Relaxed surfaces of Pt3O2Al (P-3m1)

Miller indices refer to the conventional cell with roughly a = 2.8 Å, c = 21.9 Å. A slab's termination, or an adsorbate's site, needn't be the most stable one. Unless it was free, the lattice is the bulk crystal's, which may come from another functional.

A (0001) slab (2 Al, 4 O and 6 Pt atoms), relaxed in r2SCAN with the first 8 atoms held:
12
Lattice="2.7629 0 0 -1.3815 2.3928 0 0 0 33.9676" pbc="T T F"
Pt 0 1.595 11.999
O 0 1.595 14.179
Al 1.381 0.798 15.119
O 0 0 16.132
Pt 0 0 18.159
O 0 0 20.187
Al 0 1.595 21.2
O 1.381 0.798 22.14
Pt 0 0 7.092
Pt 0 1.595 9.471
Pt 1.381 0.798 24.274
Pt 1.381 0.798 26.79

A (0001) slab (2 Al, 4 O and 6 Pt atoms), relaxed in r2SCAN with the first 6 atoms held:
12
Lattice="2.7629 0 0 -1.3815 2.3928 0 0 0 34.1394" pbc="T T F"
O 0 0 13.118
Al 0 1.595 14.132
O 1.381 0.798 15.072
Pt 1.381 0.798 17.251
Pt 1.381 0.798 19.789
Pt 0 0 22.14
O 0 1.595 7.146
Al 1.381 0.798 7.904
O 0 0 9.118
Pt 0 0 11.059
Pt 0 1.595 24.463
Pt 0 1.595 27.035

A (01-12) slab (10 Al, 20 O and 30 Pt atoms), relaxed in r2SCAN:
60
Lattice="2.7629 0 0 0 22.6112 0 0 0 25.0073" pbc="T T F"
O 1.381 17.818 6.964
O 1.381 1.504 7.317
Pt 1.381 15.756 7.584
Al 0 18.762 7.582
Pt 1.381 22.128 7.755
Pt 1.381 8.549 7.93
Pt 0 10.89 7.877
Al 0 2.475 7.95
O 1.381 20.064 8.007
Pt 1.381 13.257 8.137
Pt 1.381 6.022 8.275
O 1.381 3.706 8.397
O 0 18.406 9.38
O 0 2.012 9.744
Pt 0 16.292 9.868
Al 1.381 19.521 9.898
Pt 0 0.023 10.144
Pt 0 8.87 10.197
Pt 1.381 11.321 10.238
Al 1.381 3.182 10.261
Pt 0 13.811 10.376
O 0 20.654 10.499
Pt 0 6.374 10.591
O 0 4.236 10.896
O 1.381 18.939 11.702
O 1.381 2.492 12.085
Pt 1.381 16.819 12.126
Al 0 20.004 12.319
Pt 1.381 9.298 12.416
Pt 1.381 0.506 12.504
Pt 0 11.812 12.504
Pt 1.381 14.326 12.591
Al 0 3.62 12.688
Pt 1.381 6.805 12.882
O 1.381 21.132 12.923
O 1.381 4.685 13.306
O 0 19.388 14.112
Pt 0 17.25 14.416
O 0 2.97 14.508
Pt 0 9.813 14.631
Al 1.381 20.442 14.747
Pt 1.381 12.303 14.769
Pt 0 14.754 14.811
Pt 0 0.99 14.863
Al 1.381 4.103 15.109
Pt 0 7.332 15.139
O 0 21.612 15.263
O 0 5.218 15.627
O 1.381 19.918 16.61
Pt 1.381 17.602 16.732
Pt 1.381 10.367 16.871
O 1.381 3.56 17
Pt 0 12.735 17.131
Pt 1.381 15.075 17.077
Al 0 21.149 17.057
Pt 1.381 1.496 17.252
Al 0 4.862 17.425
Pt 1.381 7.868 17.423
O 1.381 22.121 17.691
O 1.381 5.806 18.043

A (01-13) slab (10 Al, 20 O and 30 Pt atoms), relaxed in r2SCAN with the first 23 atoms held:
60
Lattice="2.7629 0 0 -1.3815 23.2356 0 0 0 25.8389" pbc="T T F"
Pt 0 10.244 11.118
Pt 1.381 12.727 11.15
Pt 0 15.209 11.182
O 0 3.407 11.661
Pt 0 7.83 11.902
O 1.381 20.435 12
Al 1.381 4.617 12.107
Pt 0 1.478 12.288
Al 0 21.575 12.469
O 0 5.757 12.575
Pt 1.381 18.362 12.674
O 1.381 22.786 12.914
Pt 1.381 10.983 13.393
Pt 0 13.466 13.426
Pt 1.381 15.949 13.458
O 1.381 4.146 13.937
Pt 1.381 8.57 14.177
O 0 21.174 14.276
Al 0 5.356 14.383
Pt 1.381 2.218 14.563
Al 1.381 22.315 14.744
O 1.381 6.497 14.851
Pt 0 19.101 14.95
O 0 1.783 7.053
O 1.381 18.786 7.412
Al 1.381 2.886 7.573
Pt 1.381 23.151 7.73
O 0 4.069 7.866
Al 0 19.801 7.93
O 1.381 21.117 8.207
Pt 1.381 16.846 8.274
Pt 0 12.022 8.819
Pt 1.381 9.641 8.943
Pt 1.381 14.397 8.976
O 1.381 2.627 9.435
Al 0 3.906 9.705
Pt 1.381 7.18 9.674
O 0 19.644 9.756
Pt 1.381 0.714 10.031
Al 1.381 20.812 10.143
O 1.381 5.043 10.246
Pt 0 17.622 10.484
O 0 22.002 10.6
O 1.381 0.287 15.173
Pt 0 11.649 15.598
Pt 1.381 14.183 15.63
Pt 0 16.674 15.602
O 0 4.938 16.337
Pt 0 9.23 16.425
Al 1.381 6.244 16.669
O 1.381 21.975 16.685
Pt 0 2.944 16.865
Al 1.381 0 17.005
O 0 7.218 17.241
Pt 1.381 19.746 17.18
O 0 1.03 17.543
Pt 1.381 12.57 17.793
Pt 1.381 17.269 17.796
Pt 0 14.923 17.931
Pt 1.381 10.158 18.498

A (01-11) slab (10 Al, 20 O and 30 Pt atoms), relaxed in r2SCAN with the first 23 atoms held:
60
Lattice="2.7629 0 0 -1.3815 22.2281 0 0 0 26.0823" pbc="T T F"
O 0 20.47 10.864
Al 0 3.367 11.112
Pt 1.381 9.077 11.296
Pt 1.381 6.554 11.569
O 1.381 4.387 11.804
Pt 0 11.5 11.836
O 1.381 18.614 11.868
Pt 1.381 16.447 12.102
Pt 1.381 13.924 12.376
Al 0 19.634 12.56
O 0 2.531 12.807
Pt 0 0.515 13.025
O 1.381 20.728 13.243
Al 1.381 3.624 13.491
Pt 0 9.334 13.675
Pt 0 6.812 13.948
O 0 4.645 14.182
Pt 1.381 11.758 14.215
O 0 18.871 14.247
Pt 0 16.704 14.481
Pt 0 14.182 14.754
Al 1.381 19.892 14.938
O 1.381 2.788 15.186
O 1.381 18.083 7.003
Pt 1.381 16.011 7.475
Pt 1.381 13.52 7.84
Al 0 18.93 7.753
O 0 2.01 7.984
Pt -1.381 22.226 8.245
O 1.381 20.156 8.332
Al 1.381 2.909 8.717
Pt 0 8.887 9.039
Pt 0 6.351 9.238
O 0 4.083 9.283
Pt 1.381 11.204 9.341
O 0 18.345 9.496
Pt 0 16.18 9.813
Pt 0 13.627 10.102
Al 1.381 19.393 10.142
O 1.381 2.265 10.454
Pt 1.381 0.249 10.662
Pt 1.381 0.782 15.389
O 0 20.992 15.598
Al 0 3.86 15.91
Pt 1.381 9.564 15.98
Pt 1.381 7.055 16.244
O 1.381 4.905 16.548
Pt 0 12.013 16.487
Pt 1.381 16.902 16.804
O 1.381 19.17 16.769
Pt 1.381 14.374 17.093
Al 0 20.35 17.333
O 0 3.113 17.733
Pt 0 1.04 17.809
O 1.381 21.251 18.062
Al 1.381 4.354 18.297
Pt 0 9.84 18.334
Pt 0 7.32 18.569
Pt 1.381 12.154 18.768
O 0 5.223 19.018
